Relaxed point defects in ZnSiN2 (Pna21)

Each is one defect in a periodic cell, named by the atoms that it adds and removes. Nearby atoms may have rearranged, and its site needn't be the most stable one. Unless it was free, the lattice is the bulk crystal's, which may come from another functional.

N in place of one Si atom (N33Si15Zn16, charge -7), loosely relaxed in r2SCAN+rVV10:
64
Lattice="-5.2243 -6.2409 5.0137 5.2243 -6.2409 5.0137 -5.2243 6.2409 5.0137" pbc="T T T"
N -2.104 2.209 2.042
Zn -0.479 -0.812 2.503
N -0.229 -3.778 4.2
N -2.853 0.531 4.163
N -2.783 -2.344 4.295
N -0.5 -0.943 4.534
Zn 0.431 -5.501 4.947
Zn -4.809 -5.364 5.033
Zn -2.117 -4.018 4.96
Si 0.364 -2.365 4.977
Si -4.912 3.856 5.038
Si -2.21 -0.861 5.054
Zn -2.368 2.247 5.099
Zn -4.668 -0.041 5.156
N -3.663 -1.799 5.429
N 2.903 -6.803 6.673
N 0.247 -2.541 6.709
N -4.322 1.123 6.71
N -2.601 -6.852 6.765
N -2.003 -0.449 6.788
N -5.02 3.681 6.758
N 0.565 -5.277 6.994
N -2.074 -4.122 7.008
N -4.771 -5.16 7.065
N -1.967 2.296 7.073
Zn -3.185 -2.265 7.296
Zn 2.131 -8.584 7.409
Zn -0.481 -7.11 7.371
Zn -3.142 -8.631 7.509
Si 2.21 -5.464 7.5
Si -3.12 -5.416 7.534
Si -0.411 -3.931 7.518
Si -2.834 0.857 7.474
Si -5.627 2.032 7.486
Zn -0.264 -0.741 7.589
Si -5.721 -3.834 7.718
Zn -5.824 -0.449 7.678
N -5.131 -2.263 7.77
N -0.322 -10.073 9.244
N -0.867 -6.976 9.221
N -3.116 -5.545 9.243
N -0.352 -3.681 9.189
N -2.913 0.636 9.214
N -8.183 0.558 9.262
N -3.229 -8.428 9.497
N -5.705 -3.933 9.452
N -8.459 -2.203 9.55
N -3.157 -2.159 9.51
N -0.553 -0.939 9.589
Si -4.922 -2.384 9.778
Si -2.339 -6.97 9.91
Zn -2.188 -3.901 9.945
N -5.892 -0.941 9.903
Zn -2.05 -10.01 10.014
Si -2.246 -0.773 9.967
Si -7.559 -0.803 10.1
Zn -4.861 -5.509 10.182
N -2.534 -6.923 11.62
N -4.88 -2.545 11.662
N -2.066 -4.028 11.925
N -4.56 -5.263 12.112
Zn -3.086 -8.578 12.52
Si -2.843 -5.475 12.522
Si -5.513 -3.858 12.6

N in place of one Si atom (N33Si15Zn16, charge +2, atomic moments summing to 0.7 μB), loosely relaxed in r2SCAN+rVV10:
64
Lattice="-5.2243 -6.2409 5.0137 5.2243 -6.2409 5.0137 -5.2243 6.2409 5.0137" pbc="T T T"
N -2.089 2.156 2.024
Zn -0.437 -0.791 2.516
N -0.278 -3.748 4.252
N -2.892 0.612 4.251
N -2.831 -2.221 4.443
N -0.48 -0.891 4.561
Zn -4.771 -5.472 5.035
Zn 0.413 -5.483 5.023
Zn -2.158 -3.942 5.045
Si 0.368 -2.346 5.035
Si -2.152 -0.745 5.021
Zn -4.729 0.776 5.041
Zn -2.159 2.355 5.009
Si -4.839 3.892 5.033
Zn 2.851 -3.951 5.061
N -5.175 -2.497 6.455
N 2.907 -6.865 6.742
N -2.329 -0.61 6.745
N -2.298 -6.87 6.762
N 0.273 -2.514 6.766
N -4.941 3.736 6.763
N -4.645 -5.3 7.041
N -4.662 0.943 7.04
N -7.273 2.159 7.045
N 0.538 -5.326 7.072
N -2.062 -4.073 7.068
N -2.045 2.197 7.081
Zn -3.075 -8.568 7.522
Zn 2.184 -8.591 7.516
Zn -0.424 -7.05 7.535
Si -2.976 -5.48 7.533
Si 2.213 -5.496 7.529
Si -5.647 -3.973 7.473
Si -0.382 -3.915 7.547
Zn -2.928 -2.329 7.499
Zn -0.424 -0.77 7.534
Zn -5.677 -0.746 7.488
Si -2.992 0.787 7.527
Si -5.611 2.34 7.531
N -5.488 -3.707 9.182
N -2.843 -5.654 9.268
N -0.282 -3.762 9.279
N -8.136 0.611 9.285
N -2.9 0.604 9.254
N -0.284 -9.803 9.392
N -3.163 -2.173 9.509
N -5.786 -0.945 9.512
N -3.182 -8.45 9.566
N -0.57 -7.448 9.612
N -8.391 -2.187 9.573
N -0.548 -0.945 9.556
Zn -2.164 -3.898 10.043
Si -4.827 -2.319 9.987
Si -7.451 -0.792 10.037
Si -2.217 -0.788 10.031
N -0.211 -8.68 10.143
Si -2.306 -7.06 10.084
Zn -4.75 -5.406 10.053
N -4.911 -2.477 11.735
N -2.362 -6.865 11.793
N -4.686 -5.237 12.153
Si -5.615 -3.816 12.523
Zn -3.08 -8.593 12.575
Si -2.997 -5.443 12.574

N in place of one Si atom (N33Si15Zn16, charge -2, atomic moments summing to 0.8 μB), loosely relaxed in r2SCAN+rVV10:
64
Lattice="-5.2243 -6.2409 5.0137 5.2243 -6.2409 5.0137 -5.2243 6.2409 5.0137" pbc="T T T"
N -2.103 2.13 2.106
Zn -0.461 -0.815 2.544
N -0.239 -3.734 4.234
N -2.879 0.617 4.265
N -2.939 -2.198 4.542
N -0.493 -0.868 4.576
Zn -4.732 -5.501 5.041
Zn 0.438 -5.469 4.996
Zn -2.197 -3.888 5.002
Si 0.374 -2.309 5.008
Si -2.2 -0.806 5.01
Zn -4.762 0.74 5.028
Zn -2.167 2.332 5.042
Si -4.831 3.897 5.017
Zn 2.941 -3.83 5.114
N -5.058 -2.655 6.606
N -2.328 -6.858 6.735
N 2.896 -6.872 6.742
N 0.279 -2.507 6.745
N -4.924 3.728 6.747
N -2.291 -0.586 6.765
N 0.561 -5.295 7.022
N -7.248 2.153 7.021
N -4.686 -5.347 7.063
N -2.052 -4.1 7.058
N -4.627 0.943 7.067
N -2.009 2.207 7.098
Zn -3.13 -2.364 7.233
Zn -5.643 -0.844 7.373
Zn -3.04 -8.566 7.532
Si -3.008 -5.474 7.543
Si -5.654 -3.982 7.549
Si -0.386 -3.914 7.525
Zn -0.431 -0.773 7.532
Si -2.956 0.798 7.549
Si -5.59 2.329 7.526
Zn 2.163 -8.587 7.648
Zn -0.418 -7.039 7.576
Si 2.203 -5.502 7.55
N -0.27 -3.72 9.248
N -0.037 -10.003 9.335
N -3.003 -5.572 9.273
N -5.516 -3.72 9.258
N -8.08 0.595 9.252
N -2.86 0.648 9.283
N -3.199 -8.368 9.536
N -0.659 -6.919 9.459
N -3.17 -2.156 9.48
N -5.766 -0.955 9.504
N -8.382 -2.179 9.561
N -0.545 -0.952 9.566
Si -2.229 -6.965 9.999
Zn -2.169 -3.884 9.992
Si -4.815 -2.328 10.014
Si -7.425 -0.788 10.025
Si -2.225 -0.786 10.024
Zn -4.802 -5.416 10.095
N -0.512 -9.062 10.304
N -4.91 -2.487 11.75
N -2.35 -6.871 11.755
N -4.655 -5.261 12.132
Zn -3.055 -8.587 12.539
Si -2.969 -5.46 12.544
Si -5.554 -3.838 12.627

N in place of one Si atom (N33Si15Zn16, charge -4, atomic moments summing to 0.6 μB), loosely relaxed in r2SCAN+rVV10:
64
Lattice="-5.2243 -6.2409 5.0137 5.2243 -6.2409 5.0137 -5.2243 6.2409 5.0137" pbc="T T T"
N -2.142 2.15 2.173
Zn -0.462 -0.801 2.556
N -0.242 -3.719 4.253
N -2.887 0.626 4.294
N -2.927 -2.174 4.546
N -0.503 -0.865 4.574
Zn -4.716 -5.534 5.036
Zn 0.426 -5.469 5.006
Zn -2.248 -3.877 5.016
Si 0.369 -2.29 5.021
Si -2.197 -0.79 5.031
Zn -2.151 2.341 5.046
Si -4.829 3.907 5.034
Zn -4.755 0.782 5.063
Zn 2.875 -3.852 5.16
N -5.173 -2.732 6.375
N -2.346 -6.847 6.755
N 2.9 -6.841 6.787
N 0.275 -2.5 6.755
N -2.25 -0.558 6.774
N -4.92 3.744 6.765
N 0.552 -5.285 7.035
N -7.23 2.152 7.04
N -4.699 -5.355 7.057
N -2.067 -4.075 7.064
N -4.602 0.994 7.08
N -2 2.205 7.104
Zn -3.293 -2.301 7.242
Zn -5.515 -0.929 7.308
Si -5.646 -3.934 7.494
Si -0.401 -3.905 7.533
Si -5.581 2.343 7.546
Zn -3.016 -8.569 7.559
Zn -0.412 -7.069 7.592
Si -3.022 -5.452 7.552
Si 2.188 -5.481 7.586
Zn -0.422 -0.767 7.551
Si -2.946 0.8 7.567
Zn 2.114 -8.596 7.662
N 0.08 -10.137 9.192
N -5.526 -3.708 9.237
N -0.265 -3.692 9.25
N -8.05 0.584 9.247
N -3.024 -5.561 9.277
N -2.868 0.632 9.302
N -0.666 -6.793 9.438
N -3.218 -8.336 9.55
N -8.383 -2.166 9.579
N -3.117 -2.172 9.613
N -0.548 -0.956 9.585
N -5.765 -0.937 9.557
Si -2.199 -6.949 9.998
Zn -2.157 -3.898 10.007
Si -4.8 -2.32 9.978
Si -7.413 -0.784 10.049
N -0.621 -9.293 10.126
Zn -4.816 -5.407 10.053
Si -2.218 -0.785 10.073
N -4.924 -2.508 11.717
N -2.294 -6.876 11.762
N -4.603 -5.314 12.05
Zn -3.042 -8.562 12.547
Si -2.935 -5.478 12.538
Si -5.511 -3.904 12.569

N in place of one Si atom (N33Si15Zn16, charge -6, atomic moments summing to 0.5 μB), loosely relaxed in r2SCAN+rVV10:
64
Lattice="-5.2243 -6.2409 5.0137 5.2243 -6.2409 5.0137 -5.2243 6.2409 5.0137" pbc="T T T"
N -2.092 2.201 2.045
Zn -0.48 -0.795 2.514
N -0.221 -3.773 4.196
N -2.87 0.55 4.19
N -2.802 -2.331 4.263
N -0.516 -0.952 4.544
Zn 0.444 -5.484 4.983
Zn -4.818 -5.346 5.024
Zn -2.13 -3.992 4.955
Si 0.366 -2.359 4.992
Si -4.894 3.874 5.015
Si -2.228 -0.863 5.058
Zn -4.652 -0.019 5.15
Zn -2.347 2.268 5.075
N -3.672 -1.808 5.422
N -2.534 -6.845 6.744
N 2.906 -6.813 6.7
N 0.26 -2.534 6.721
N -4.985 3.692 6.746
N -2.041 -0.455 6.803
N -4.49 0.976 6.903
N 0.567 -5.279 7.005
N -2.062 -4.116 7.006
N -4.756 -5.201 7.059
N -2.052 2.268 7.052
Zn -3.143 -2.294 7.28
Zn 2.069 -8.588 7.392
Zn -0.469 -7.1 7.394
Zn -3.097 -8.59 7.528
Si 2.212 -5.465 7.514
Si -3.096 -5.423 7.528
Si -0.402 -3.929 7.529
Si -2.884 0.825 7.522
Si -5.61 2.195 7.481
Zn -0.298 -0.744 7.597
Zn -5.789 -0.547 7.6
Si -5.701 -3.87 7.71
N -5.061 -2.326 7.75
N -0.354 -10.08 9.203
N -0.854 -6.971 9.235
N -3.108 -5.545 9.244
N -0.333 -3.687 9.205
N -8.183 0.58 9.251
N -2.913 0.631 9.253
N -5.708 -3.945 9.446
N -3.226 -8.405 9.521
N -8.446 -2.185 9.539
N -3.144 -2.168 9.542
N -0.549 -0.933 9.6
Si -4.916 -2.386 9.733
N -5.873 -0.905 9.759
Si -2.32 -6.954 9.922
Zn -2.055 -10.012 10.025
Zn -2.179 -3.903 9.952
Si -2.242 -0.781 9.993
Si -7.535 -0.783 10.066
Zn -4.866 -5.522 10.154
N -4.948 -2.537 11.624
N -2.447 -6.888 11.66
N -2.043 -4.057 11.954
N -4.583 -5.265 12.085
Zn -3.069 -8.573 12.51
Si -2.906 -5.458 12.526
Si -5.571 -3.866 12.564

Zn in place of one N atom (N31Si16Zn17, charge +5), loosely relaxed in r2SCAN+rVV10:
64
Lattice="-5.2243 -6.2409 5.0137 5.2243 -6.2409 5.0137 -5.2243 6.2409 5.0137" pbc="T T T"
N -2.044 2.19 2.068
Zn -0.407 -0.831 2.499
N -0.306 -3.757 4.242
N -2.891 0.611 4.246
N -3.184 -2.196 4.464
N -0.538 -0.965 4.526
Si -2.191 -0.804 4.934
Zn -4.783 0.915 4.913
Zn -4.791 -5.468 5.041
Zn 0.471 -5.403 5.044
Zn -2.194 -3.936 5.011
Zn 3.068 -3.903 5.039
Si 0.394 -2.371 5.015
Zn -2.266 2.357 5.042
Si -4.869 3.903 5.023
Zn -4.419 -1.196 6.169
N 0.277 -2.505 6.744
N -2.512 -0.735 6.718
N -2.413 -6.894 6.804
N 2.928 -6.834 6.77
N -4.947 3.703 6.751
N -2.052 -4.097 7.034
N -4.704 0.888 7.028
N -2.108 2.098 7.007
N 0.571 -5.273 7.06
N -4.647 -5.223 7.07
N -7.284 2.099 7.053
Zn -0.523 -6.859 7.273
Zn 2.42 -8.619 7.384
Si 2.218 -5.469 7.536
Si -0.377 -3.891 7.513
Si -5.627 2.332 7.532
Zn -3.08 -8.633 7.563
Si -2.986 -5.468 7.579
Zn -0.393 -0.839 7.56
Si -3.033 0.758 7.56
Si -5.753 -4.202 7.793
Zn -2.731 -2.434 7.774
Zn -5.931 -0.462 7.908
Si 0.402 -8.598 9.001
N -0.335 -10.089 9.193
N -0.344 -3.702 9.238
N -2.863 -5.669 9.292
N -8.135 0.585 9.268
N -2.916 0.607 9.267
N -5.513 -3.739 9.387
N -3.152 -8.459 9.577
N -8.428 -2.196 9.563
N -0.575 -0.938 9.56
N -0.491 -7.266 9.663
N -3.181 -2.186 9.667
N -5.809 -0.964 9.758
Si -2.225 -7.083 10.07
Zn -4.725 -5.554 10.05
Zn -2.165 -3.97 10.069
Si -7.543 -0.814 10.097
Si -2.221 -0.753 10.061
Si -4.83 -2.338 10.155
N -2.303 -6.902 11.805
N -4.694 -5.385 12.025
N -4.94 -2.523 12.004
Si -5.695 -4.083 12.495
Zn -3.086 -8.591 12.565
Si -3.042 -5.499 12.554

Zn in place of one N atom (N31Si16Zn17, charge -1, atomic moments summing to 1.2 μB), loosely relaxed in r2SCAN+rVV10:
64
Lattice="-5.2243 -6.2409 5.0137 5.2243 -6.2409 5.0137 -5.2243 6.2409 5.0137" pbc="T T T"
Zn -0.666 -1.063 2.628
N -0.27 -3.737 4.253
N -2.891 0.602 4.252
N -3.176 -2.197 4.567
N -0.591 -0.984 4.62
Zn -4.793 -5.501 4.685
Zn 0.45 -5.45 5.046
Zn 3.06 -3.891 5.048
Si -4.851 -2.358 5.036
Si 0.401 -2.346 5.041
Zn -4.782 0.772 5.029
Zn -2.23 2.358 5.043
Si -4.84 3.923 5.038
Zn -2.172 -3.919 5.053
Si -2.255 -0.793 5.058
N 2.799 -6.868 6.729
N -2.067 -6.923 6.772
N -4.99 -2.455 6.765
N 0.303 -2.472 6.76
N -2.37 -0.631 6.776
N -4.923 3.68 6.754
Zn -4.794 -5.524 6.911
N -7.256 2.192 7.038
N -2.068 2.171 7.048
N 0.576 -5.282 7.062
N -1.934 -4.045 7.058
N 2.96 -3.906 7.092
N -4.66 0.934 7.059
Zn 2.157 -8.614 7.548
Zn -3.044 -8.521 7.518
Si -2.771 -5.514 7.527
Si 2.234 -5.425 7.534
Si -0.306 -3.873 7.549
Zn -3.088 -2.424 7.515
Zn -5.656 -0.751 7.532
Zn -0.473 -0.769 7.451
Si -2.998 0.783 7.541
Si -5.592 2.311 7.539
Zn -0.283 -7.035 7.565
Si -5.817 -3.791 7.565
N -0.32 -9.938 9.202
N -8.045 0.621 9.206
N -2.775 -5.6 9.3
N -5.609 -3.656 9.312
N -0.226 -3.736 9.278
N -2.895 0.631 9.269
N -3.168 -8.391 9.55
N -3.18 -2.185 9.536
N -0.612 -1.008 9.478
N -5.742 -0.911 9.538
N -0.527 -7.194 9.568
N -8.4 -2.113 9.609
Zn -4.766 -5.441 9.82
Si -2.194 -7.026 10.045
Zn -2.132 -3.865 10.021
Si -4.84 -2.313 10.038
Si -2.25 -0.787 10.016
Si -7.398 -0.756 10.057
N -2.304 -6.848 11.763
N -4.891 -2.516 11.755
N -4.655 -5.288 12.034
Si -2.97 -5.445 12.5
Si -5.616 -3.888 12.493
Zn -3.123 -8.455 12.604

Zn in place of one N atom (N31Si16Zn17, charge -3), loosely relaxed in r2SCAN+rVV10:
64
Lattice="-5.2243 -6.2409 5.0137 5.2243 -6.2409 5.0137 -5.2243 6.2409 5.0137" pbc="T T T"
Zn -0.585 -1.016 2.597
N -0.263 -3.761 4.267
N -2.88 0.582 4.259
N -3.199 -2.209 4.573
Zn -4.811 -5.488 4.736
N -0.634 -1.068 4.668
Si -4.872 -2.349 5.042
Zn -4.773 0.77 5.043
Zn -2.23 2.357 5.047
Si -4.855 3.938 5.044
Zn 0.458 -5.459 5.071
Zn -2.199 -3.932 5.079
Zn 3.08 -3.901 5.066
Si 0.403 -2.366 5.057
Si -2.264 -0.82 5.073
N 2.774 -6.899 6.716
N -4.933 3.632 6.746
N -2.059 -6.884 6.792
N 0.357 -2.484 6.777
N -5.01 -2.377 6.766
N -2.39 -0.634 6.784
Zn -4.768 -5.519 6.876
N -7.267 2.191 7.045
N 0.613 -5.279 7.081
N -1.882 -4.022 7.068
N 3.003 -3.92 7.103
N -4.668 0.924 7.077
N -2.087 2.174 7.051
Zn -0.462 -0.765 7.413
Zn -3.082 -8.464 7.517
Si -2.796 -5.458 7.546
Si 2.282 -5.442 7.536
Si -5.732 -3.79 7.539
Zn -3.101 -2.448 7.518
Si -3.005 0.783 7.548
Zn 2.158 -8.615 7.558
Zn -0.28 -7.028 7.571
Si -0.266 -3.871 7.567
Zn -5.686 -0.729 7.57
Si -5.604 2.299 7.552
N -0.363 -9.884 9.186
N -8.002 0.627 9.188
N -2.716 -5.576 9.324
Zn -4.807 -5.523 9.307
N -0.199 -3.751 9.292
N -5.651 -3.617 9.314
N -2.898 0.625 9.273
N -0.665 -1.08 9.406
N -3.207 -2.194 9.536
N -3.168 -8.381 9.555
N -0.524 -7.175 9.57
N -8.407 -2.095 9.628
N -5.747 -0.9 9.57
Zn -2.131 -3.849 10.034
Si -2.252 -0.806 10.009
Si -2.192 -7.01 10.052
Si -4.861 -2.319 10.052
Si -7.416 -0.728 10.082
N -2.316 -6.844 11.768
N -4.899 -2.519 11.763
N -4.673 -5.288 12.119
Si -2.997 -5.444 12.506
Si -5.627 -3.892 12.5
Zn -3.077 -8.47 12.625

Zn in place of one N atom (N31Si16Zn17, charge +4, atomic moments summing to 0.6 μB), loosely relaxed in r2SCAN+rVV10:
64
Lattice="-5.2243 -6.2409 5.0137 5.2243 -6.2409 5.0137 -5.2243 6.2409 5.0137" pbc="T T T"
N -2.026 2.221 2.067
Zn -0.401 -0.781 2.516
N -0.313 -3.746 4.257
N -2.909 0.616 4.255
N -3.223 -2.201 4.488
N -0.57 -0.963 4.539
Zn -4.793 -5.463 5.039
Zn 0.466 -5.408 5.035
Zn -2.192 -3.936 5.014
Zn 3.053 -3.898 5.035
Si 0.379 -2.357 5.025
Si -2.231 -0.794 4.963
Zn -4.787 0.822 4.998
Zn -2.25 2.353 5.018
Si -4.862 3.896 5.032
Zn -4.461 -1.755 6.23
N -2.5 -0.742 6.73
N -2.407 -6.879 6.794
N 2.94 -6.81 6.78
N 0.281 -2.493 6.757
N -4.957 3.724 6.765
N 0.597 -5.253 7.049
N -2.036 -4.089 7.047
N -4.714 0.909 7.048
N -2.118 2.087 6.995
N -4.651 -5.207 7.07
N -7.282 2.113 7.063
Zn -0.539 -6.8 7.34
Zn 2.433 -8.602 7.362
Zn -3.08 -8.632 7.549
Si -0.357 -3.885 7.533
Zn -0.437 -0.827 7.545
Si -3.057 0.735 7.541
Si -5.62 2.334 7.546
Si -2.995 -5.455 7.57
Si 2.249 -5.436 7.551
Si -5.661 -3.989 7.701
Zn -2.74 -2.436 7.824
Zn -5.844 -0.554 7.812
Si 0.376 -8.579 8.922
N -0.345 -10.08 9.179
N -2.879 -5.659 9.285
N -0.313 -3.733 9.262
N -8.146 0.593 9.267
N -2.914 0.605 9.26
N -5.508 -3.719 9.388
N -3.169 -8.447 9.567
N -0.508 -7.254 9.606
N -8.422 -2.187 9.567
N -0.571 -0.944 9.56
N -3.169 -2.182 9.718
N -5.802 -0.947 9.73
Zn -4.76 -5.528 10.018
Si -2.228 -7.075 10.052
Zn -2.145 -3.981 10.075
Si -7.526 -0.801 10.081
Si -2.213 -0.741 10.071
Si -4.836 -2.32 10.165
N -2.297 -6.89 11.788
N -4.686 -5.384 12.013
N -4.951 -2.516 12.015
Si -3.029 -5.499 12.55
Si -5.707 -4.101 12.486
Zn -3.08 -8.573 12.561

Zn in place of one N atom (N31Si16Zn17, charge -2, atomic moments summing to 0.7 μB), loosely relaxed in r2SCAN+rVV10:
64
Lattice="-5.2243 -6.2409 5.0137 5.2243 -6.2409 5.0137 -5.2243 6.2409 5.0137" pbc="T T T"
Zn -0.634 -1.036 2.663
N -0.267 -3.753 4.27
N -2.887 0.59 4.261
N -3.195 -2.205 4.572
Zn -4.769 -5.425 4.708
N -0.631 -1.048 4.675
Si -4.868 -2.349 5.035
Zn -4.78 0.78 5.042
Zn -2.207 2.35 5.038
Si -4.841 3.938 5.048
Zn 0.451 -5.458 5.06
Zn -2.194 -3.93 5.074
Zn 3.065 -3.893 5.052
Si 0.397 -2.364 5.067
Si -2.271 -0.811 5.08
N 2.807 -6.873 6.733
N -2.064 -6.925 6.778
N 0.318 -2.484 6.785
N -5.001 -2.422 6.765
N -2.386 -0.636 6.794
N -4.929 3.681 6.765
Zn -4.789 -5.53 6.874
N -7.259 2.197 7.044
N -2.075 2.168 7.041
N 0.58 -5.29 7.079
N -1.928 -4.046 7.073
N 2.96 -3.914 7.094
N -4.664 0.942 7.07
Zn -0.46 -0.753 7.44
Zn -3.05 -8.518 7.526
Si -2.784 -5.519 7.53
Si 2.244 -5.434 7.542
Si -5.801 -3.797 7.52
Zn -3.095 -2.433 7.519
Zn -5.67 -0.737 7.548
Si -3.002 0.785 7.548
Zn 2.158 -8.611 7.552
Zn -0.283 -7.048 7.572
Si -0.302 -3.878 7.569
Si -5.599 2.316 7.554
N -0.366 -9.878 9.177
N -7.997 0.617 9.194
N -2.729 -5.584 9.307
N -0.216 -3.734 9.294
N -5.615 -3.636 9.28
N -2.896 0.631 9.276
Zn -4.8 -5.528 9.357
N -3.177 -2.183 9.537
N -0.613 -1.015 9.47
N -5.734 -0.913 9.55
N -3.177 -8.38 9.56
N -0.525 -7.173 9.577
N -8.396 -2.114 9.621
Zn -2.134 -3.859 10.034
Si -4.837 -2.323 10.031
Si -2.235 -0.787 10.019
Si -2.196 -7.013 10.054
Si -7.395 -0.752 10.062
N -4.888 -2.521 11.744
N -2.309 -6.847 11.768
N -4.66 -5.288 12.115
Si -2.982 -5.443 12.506
Si -5.616 -3.892 12.487
Zn -3.109 -8.457 12.618

Zn in place of one Si atom (N32Si15Zn17, charge -2), relaxed in r2SCAN+rVV10:
64
Lattice="-5.2243 -6.2409 5.0137 5.2243 -6.2409 5.0137 -5.2243 6.2409 5.0137" pbc="T T T"
N -2.054 2.18 2.05
Zn -0.433 -0.767 2.507
N -0.247 -3.739 4.229
N -2.893 0.604 4.235
N -2.952 -2.205 4.472
N -0.499 -0.916 4.537
Zn 0.436 -5.468 5.009
Zn -4.799 -5.447 5.018
Zn -2.168 -3.895 5.013
Zn 3.071 -3.882 5.016
Zn -4.829 -2.324 5.031
Si 0.396 -2.331 5.007
Si -2.189 -0.804 4.991
Zn -4.795 0.758 5.007
Zn -2.21 2.333 5.008
Si -4.849 3.905 5.01
N -2.362 -6.852 6.748
N 2.911 -6.844 6.738
N 0.287 -2.504 6.741
N -2.302 -0.613 6.736
N -4.937 3.74 6.743
N 0.574 -5.287 7.031
N -4.924 -2.47 6.98
N -4.663 0.949 7.04
N -7.261 2.159 7.029
N -2.083 2.168 7.01
N -4.68 -5.278 7.052
N -2.038 -4.083 7.051
Zn -3.039 -8.589 7.531
Zn 2.17 -8.583 7.54
Zn -0.45 -7.03 7.537
Si 2.236 -5.459 7.522
Si -3.016 -5.449 7.529
Si -0.375 -3.906 7.518
Zn -3.053 -2.342 7.509
Zn -5.673 -0.773 7.517
Zn -0.43 -0.771 7.52
Si -2.998 0.77 7.513
Si -5.6 2.337 7.517
Si -5.606 -3.872 7.575
N -0.393 -10.149 9.206
N -0.281 -3.725 9.245
N -2.927 0.594 9.244
N -2.972 -5.581 9.257
N -5.557 -3.757 9.32
N -8.121 0.615 9.252
N -0.653 -7.004 9.476
N -8.408 -2.163 9.543
N -3.168 -8.395 9.552
N -3.177 -2.183 9.582
N -0.573 -0.961 9.55
N -5.799 -0.945 9.588
Si -2.239 -6.969 10.008
Zn -4.802 -5.451 10.042
Zn -2.172 -3.9 10.016
Si -4.857 -2.35 10.048
Si -7.467 -0.774 10.038
Si -2.241 -0.784 10.026
N -2.341 -6.853 11.757
N -4.947 -2.519 11.78
N -4.654 -5.304 12.038
Zn -3.039 -8.579 12.515
Si -2.996 -5.457 12.533
Si -5.632 -3.935 12.547

Si in place of one N atom (N31Si17Zn16, charge +3, atomic moments summing to 1.2 μB), loosely relaxed in r2SCAN+rVV10:
64
Lattice="-5.2243 -6.2409 5.0137 5.2243 -6.2409 5.0137 -5.2243 6.2409 5.0137" pbc="T T T"
N -1.986 2.216 2.029
Zn -0.423 -0.778 2.541
N -2.919 0.617 4.249
N -0.317 -3.727 4.253
N -3.158 -2.214 4.386
N -0.593 -0.942 4.597
Si -2.276 -0.815 4.942
Zn -4.806 -5.457 5.014
Zn 0.428 -5.432 5.021
Zn -2.191 -3.93 4.99
Zn 3.024 -3.891 5.006
Si 0.365 -2.346 5.027
Zn -4.815 0.79 4.999
Zn -2.227 2.345 5.016
Si -4.863 3.897 5.022
N -2.722 -0.825 6.711
N -2.367 -6.906 6.767
N 2.951 -6.827 6.773
N 0.284 -2.513 6.764
Si -4.294 -1.883 6.809
N -4.965 3.769 6.753
N -4.638 -5.282 7.033
N 0.629 -5.304 7.025
N -1.973 -4.164 7.003
N -4.723 1.02 7.029
N -2.089 2.069 7.007
N -7.308 2.162 7.072
Zn 2.187 -8.586 7.364
Zn -0.459 -6.981 7.401
Zn -3.075 -8.634 7.522
Si -2.98 -5.499 7.533
Si 2.276 -5.444 7.534
Si -0.304 -3.959 7.51
Si -3.09 0.768 7.543
Si -5.648 2.399 7.541
Si -5.589 -4.001 7.636
Zn -0.293 -0.801 7.561
Zn -5.865 -0.49 7.705
Zn -2.384 -2.537 7.954
N -0.343 -10.014 9.208
N -0.329 -3.73 9.242
N -2.935 -5.628 9.26
N -5.53 -3.748 9.314
N -8.161 0.596 9.259
N -2.93 0.607 9.253
N -0.605 -7.146 9.451
N -8.426 -2.189 9.547
N -0.591 -0.952 9.529
Si 0.363 -8.545 9.643
N -3.195 -8.427 9.551
N -5.819 -0.931 9.627
N -3.169 -2.17 9.674
Si -2.264 -7.032 10.011
Zn -4.795 -5.486 10.038
Zn -2.163 -4.002 10.11
Si -4.871 -2.335 10.06
Si -7.51 -0.799 10.057
Si -2.23 -0.737 10.071
N -2.351 -6.854 11.751
N -4.98 -2.527 11.78
N -4.7 -5.328 12.044
Zn -3.031 -8.583 12.542
Si -3.038 -5.462 12.546
Si -5.661 -3.953 12.491

Si in place of one N atom (N31Si17Zn16, charge +5), loosely relaxed in r2SCAN+rVV10:
64
Lattice="-5.2243 -6.2409 5.0137 5.2243 -6.2409 5.0137 -5.2243 6.2409 5.0137" pbc="T T T"
N -2.004 2.234 2.058
Zn -0.399 -0.767 2.517
N -2.91 0.62 4.235
N -0.326 -3.727 4.269
N -0.577 -0.962 4.55
N -3.327 -2.205 4.644
Si -2.221 -0.773 4.938
Zn 0.465 -5.387 5.013
Zn -2.187 -3.948 5.039
Zn 3.049 -3.902 5.037
Si 0.387 -2.35 5.03
Zn -4.763 0.896 4.991
Zn -2.236 2.361 5.003
Zn -4.793 -5.448 5.072
Si -4.864 3.901 5.05
Si -4.354 -1.609 6.097
N -2.756 -0.77 6.648
N -2.403 -6.898 6.801
N 2.94 -6.795 6.774
N 0.274 -2.486 6.761
N -4.962 3.728 6.779
N 0.607 -5.232 7.042
N -2.128 2.057 6.973
N -4.637 -5.212 7.091
N -2.035 -4.1 7.06
N -4.764 0.919 7.056
N -7.308 2.133 7.083
Zn 2.409 -8.594 7.209
Zn -0.507 -6.791 7.176
Si 2.26 -5.414 7.535
Si -0.362 -3.88 7.536
Si -3.107 0.751 7.537
Zn -3.082 -8.639 7.559
Si -2.981 -5.476 7.586
Zn -0.276 -0.838 7.617
Si -5.65 2.348 7.563
Si -5.634 -3.968 7.684
Zn -2.768 -2.475 7.842
Zn -5.811 -0.666 7.798
Si 0.345 -8.615 8.865
N -0.368 -10.104 9.164
N -2.923 0.605 9.243
N -2.833 -5.686 9.3
N -0.322 -3.714 9.264
N -8.161 0.6 9.288
N -5.498 -3.726 9.376
N -3.152 -8.443 9.581
N -8.429 -2.187 9.569
N -0.573 -0.936 9.569
N -3.167 -2.181 9.736
N -5.806 -0.943 9.746
N -0.412 -7.32 9.792
Zn -4.735 -5.528 10.009
Si -2.205 -7.086 10.109
Zn -2.134 -4.002 10.081
Si -4.843 -2.326 10.139
Si -7.54 -0.8 10.082
Si -2.216 -0.728 10.059
N -2.297 -6.885 11.828
N -4.676 -5.388 12.003
N -4.956 -2.518 12.027
Si -5.728 -4.138 12.482
Zn -3.066 -8.587 12.568
Si -3.021 -5.493 12.574
